Relaxed surfaces of NiCu (P4/mmm)

Miller indices refer to the conventional cell with roughly a = 2.5 Å, c = 3.5 Å. A slab's termination, or an adsorbate's site, needn't be the most stable one. Unless it was free, the lattice is the bulk crystal's, which may come from another functional.

A (101) slab (5 Cu and 5 Ni atoms), relaxed in RPBE:
10
Lattice="2.5332 0 0 0 4.4398 0 0 0 22.4616" pbc="T T F"
Cu 1.267 0.746 7.048
Ni 0 2.95 7.118
Ni 0 1.549 9.144
Cu 1.267 3.775 9.156
Ni 0 0.104 11.231
Cu 1.267 2.324 11.231
Cu 1.267 0.873 13.305
Ni 0 3.098 13.317
Ni 0 1.697 15.343
Cu 1.267 3.901 15.413

A (101) slab with H2O added as an adsorbate (20 Cu, 2 H, 20 Ni and 1 O atoms), relaxed in RPBE with the first 24 atoms held:
43
Lattice="5.0664 4.4398 0 -5.0664 4.4398 0 0 0 22.4616" pbc="T T F"
Cu -3.8 5.186 5.798
Cu -1.267 5.186 5.798
Cu 1.267 5.186 5.798
Cu 3.8 5.186 5.798
Ni -2.533 2.95 5.868
Ni 0 2.95 5.868
Ni 2.533 2.95 5.868
Ni 0 7.39 5.868
Ni 0 1.549 7.894
Cu -3.8 3.775 7.906
Cu -1.267 3.775 7.906
Cu 1.267 3.775 7.906
Cu 3.8 3.775 7.906
Ni -2.533 5.989 7.894
Ni 0 5.989 7.894
Ni 2.533 5.989 7.894
Ni 0 0.104 9.981
Cu -1.267 2.324 9.981
Cu 1.267 2.324 9.981
Ni -2.533 4.544 9.981
Ni 0 4.544 9.981
Ni 2.533 4.544 9.981
Cu -1.267 6.763 9.981
Cu 1.267 6.763 9.981
Cu -1.266 5.31 12.045
Cu 1.265 5.309 12.043
Ni -2.531 3.103 12.052
Ni 0 3.079 12.099
Ni 2.532 3.102 12.056
Cu -3.811 5.322 12.072
Cu 3.81 5.322 12.07
Ni 0 7.54 12.056
Cu -3.796 3.89 14.14
Cu 3.797 3.892 14.142
Ni -2.518 6.142 14.077
Ni 0 6.135 14.087
Ni 2.513 6.142 14.07
Ni 0.001 1.703 14.221
Cu -1.277 3.912 14.152
Cu 1.275 3.914 14.154
O -0.042 1.528 16.539
H 0.407 0.671 16.661
H -0.988 1.318 16.652

A (101) slab with H2O added as an adsorbate (20 Cu, 2 H, 20 Ni and 1 O atoms), relaxed in RPBE with the first 24 atoms held:
43
Lattice="5.0664 4.4398 0 -5.0664 4.4398 0 0 0 22.4616" pbc="T T F"
Cu -3.8 5.186 5.798
Cu -1.267 5.186 5.798
Cu 1.267 5.186 5.798
Cu 3.8 5.186 5.798
Ni -2.533 2.95 5.868
Ni 0 2.95 5.868
Ni 2.533 2.95 5.868
Ni 0 7.39 5.868
Ni 0 1.549 7.894
Cu -3.8 3.775 7.906
Cu -1.267 3.775 7.906
Cu 1.267 3.775 7.906
Cu 3.8 3.775 7.906
Ni -2.533 5.989 7.894
Ni 0 5.989 7.894
Ni 2.533 5.989 7.894
Ni 0 0.104 9.981
Cu -1.267 2.324 9.981
Cu 1.267 2.324 9.981
Ni -2.533 4.544 9.981
Ni 0 4.544 9.981
Ni 2.533 4.544 9.981
Cu -1.267 6.763 9.981
Cu 1.267 6.763 9.981
Ni -2.532 3.103 12.068
Ni -0.001 3.103 12.068
Ni 2.533 3.101 12.065
Cu -3.799 5.316 12.054
Cu -1.267 5.314 12.059
Cu 1.266 5.316 12.054
Cu 3.8 5.316 12.052
Ni 0 7.541 12.065
Ni -0.001 1.701 14.09
Ni -2.535 6.146 14.093
Ni 0.002 6.146 14.093
Ni 2.534 6.141 14.09
Cu -3.801 3.907 14.158
Cu -1.267 3.906 14.178
Cu 1.268 3.907 14.158
Cu 3.8 3.908 14.16
H -2.03 3.418 17.473
H -0.504 3.418 17.473
O -1.267 4.017 17.513

A (101) slab with NH3 added as an adsorbate (20 Cu, 3 H, 1 N and 20 Ni atoms), relaxed in RPBE with the first 24 atoms held:
44
Lattice="5.0664 4.4398 0 -5.0664 4.4398 0 0 0 22.4616" pbc="T T F"
Cu -3.8 5.186 5.798
Cu -1.267 5.186 5.798
Cu 1.267 5.186 5.798
Cu 3.8 5.186 5.798
Ni -2.533 2.95 5.868
Ni 0 2.95 5.868
Ni 2.533 2.95 5.868
Ni 0 7.39 5.868
Ni 0 1.549 7.894
Cu -3.8 3.775 7.906
Cu -1.267 3.775 7.906
Cu 1.267 3.775 7.906
Cu 3.8 3.775 7.906
Ni -2.533 5.989 7.894
Ni 0 5.989 7.894
Ni 2.533 5.989 7.894
Ni 0 0.104 9.981
Cu -1.267 2.324 9.981
Cu 1.267 2.324 9.981
Ni -2.533 4.544 9.981
Ni 0 4.544 9.981
Ni 2.533 4.544 9.981
Cu -1.267 6.763 9.981
Cu 1.267 6.763 9.981
Cu -1.266 5.307 12.041
Cu 1.266 5.307 12.04
Ni -2.531 3.101 12.052
Ni 0 3.071 12.103
Ni 2.531 3.101 12.052
Cu -3.815 5.322 12.079
Cu 3.815 5.322 12.079
Ni 0 7.54 12.055
Cu -3.795 3.876 14.139
Cu -1.279 3.905 14.143
Cu 1.278 3.906 14.142
Cu 3.795 3.876 14.14
Ni -2.509 6.132 14.071
Ni 0 6.118 14.086
Ni 2.508 6.131 14.071
Ni 0 1.681 14.298
N 0 1.589 16.353
H -0.845 1.135 16.704
H 0.81 1.074 16.704
H 0.035 2.539 16.727

A (101) slab with NH3 added as an adsorbate (20 Cu, 3 H, 1 N and 20 Ni atoms), relaxed in RPBE with the first 24 atoms held:
44
Lattice="5.0664 4.4398 0 -5.0664 4.4398 0 0 0 22.4616" pbc="T T F"
Cu -3.8 5.186 5.798
Cu -1.267 5.186 5.798
Cu 1.267 5.186 5.798
Cu 3.8 5.186 5.798
Ni -2.533 2.95 5.868
Ni 0 2.95 5.868
Ni 2.533 2.95 5.868
Ni 0 7.39 5.868
Ni 0 1.549 7.894
Cu -3.8 3.775 7.906
Cu -1.267 3.775 7.906
Cu 1.267 3.775 7.906
Cu 3.8 3.775 7.906
Ni -2.533 5.989 7.894
Ni 0 5.989 7.894
Ni 2.533 5.989 7.894
Ni 0 0.104 9.981
Cu -1.267 2.324 9.981
Cu 1.267 2.324 9.981
Ni -2.533 4.544 9.981
Ni 0 4.544 9.981
Ni 2.533 4.544 9.981
Cu -1.267 6.763 9.981
Cu 1.267 6.763 9.981
Ni -2.534 3.101 12.049
Cu -3.8 5.316 12.047
Cu -1.267 5.32 12.041
Cu 3.8 5.32 12.041
Ni 0.001 7.541 12.049
Ni 0.013 3.113 12.092
Ni 2.52 3.113 12.092
Cu 1.267 5.301 12.082
Ni 0.002 1.681 14.079
Cu -1.281 3.912 14.136
Cu 3.815 3.912 14.135
Ni -2.535 6.121 14.079
Ni -0.016 6.166 14.069
Ni 2.549 6.166 14.07
Cu -3.8 3.905 14.161
Cu 1.267 3.911 14.318
N 1.266 4.047 16.527
H 1.214 3.098 16.903
H 2.118 4.486 16.881
H 0.464 4.575 16.878
